Relaxed point defects in SrGd2O4 (Pnma)

Each is one defect in a periodic cell, named by the atoms that it adds and removes. Nearby atoms may have rearranged, and its site needn't be the most stable one. Unless it was free, the lattice is the bulk crystal's, which may come from another functional.

One interstitial Ag atom (AgGd24O48Sr12, net moment 1 μB), relaxed in r2SCAN with the lattice free:
85
Lattice="10.2468 0 0.0508 10.2468 10.4559 0.0508 20.5533 0 12.2309" pbc="T T T"
O 3.822 2.611 0.166
O 14.032 6.08 0.279
O 14.032 9.598 0.279
O 11.075 2.611 1.036
O 11.041 6.088 1.049
O 21.288 9.589 1.1
Gd 5.925 2.611 1.322
Gd 9.51 0.888 1.469
Gd 9.51 4.333 1.469
Gd 16.134 6.099 1.463
Gd 16.134 9.579 1.463
Gd 19.685 7.839 1.552
Sr 12.873 0.884 1.832
Sr 12.873 4.338 1.832
Sr 12.792 7.839 1.934
O 8.079 2.611 2.209
O 18.316 6.052 2.187
O 18.316 9.626 2.187
O 5.148 0.902 2.537
O 15.394 4.32 2.588
O 15.385 7.839 2.616
O 10.391 0.877 3.543
O 10.391 4.344 3.543
O 20.624 7.839 3.613
O 13.18 2.611 3.932
O 13.202 6.107 3.966
O 23.449 9.571 4.017
Sr 18.024 0.89 4.357
Sr 18.024 4.332 4.357
Sr 17.998 7.839 4.602
Gd 14.557 0.891 4.704
Gd 14.557 4.331 4.704
Gd 11.058 2.611 4.805
Gd 24.814 7.839 4.779
Gd 21.301 6.084 4.865
Gd 21.301 9.593 4.865
O 16.133 6.016 5.042
O 16.172 2.611 5.122
O 26.38 9.662 5.093
O 19.274 5.973 5.913
O 19.213 2.611 5.951
O 29.521 9.705 5.964
O 21.841 0.88 6.453
O 21.841 4.342 6.453
O 21.743 7.839 6.486
O 14.62 0.909 7.002
O 24.822 7.839 7.037
O 24.867 4.313 7.053
O 27.735 7.839 7.09
Gd 16.226 2.611 7.438
Gd 26.433 5.992 7.364
Gd 26.433 9.686 7.364
Gd 19.749 0.865 7.547
Gd 19.749 4.357 7.547
Gd 29.947 7.839 7.642
Sr 23.088 2.611 7.963
Sr 23.092 6.113 7.988
Sr 23.092 9.565 7.988
O 17.556 0.893 8.283
O 27.803 4.329 8.334
O 20.34 2.611 8.863
O 30.569 6.095 8.939
O 30.569 9.583 8.939
Ag 27.022 7.839 9.324
O 25.394 6.157 9.519
O 25.394 9.521 9.519
O 25.503 2.611 9.559
O 22.737 0.854 10.056
O 22.737 4.368 10.056
O 32.941 7.839 10.147
Sr 28.234 2.611 10.391
Gd 24.913 0.864 10.831
Gd 24.913 4.358 10.831
Sr 28.427 5.932 10.771
Sr 28.427 9.746 10.771
Gd 21.408 2.611 10.896
Gd 31.666 6.096 10.976
Gd 31.666 9.581 10.976
Gd 35.021 7.839 11.071
O 30.114 0.909 11.406
O 30.114 4.313 11.406
O 30.104 7.839 11.456
O 26.969 0.888 11.967
O 26.969 4.334 11.967
O 37.191 7.839 12.145
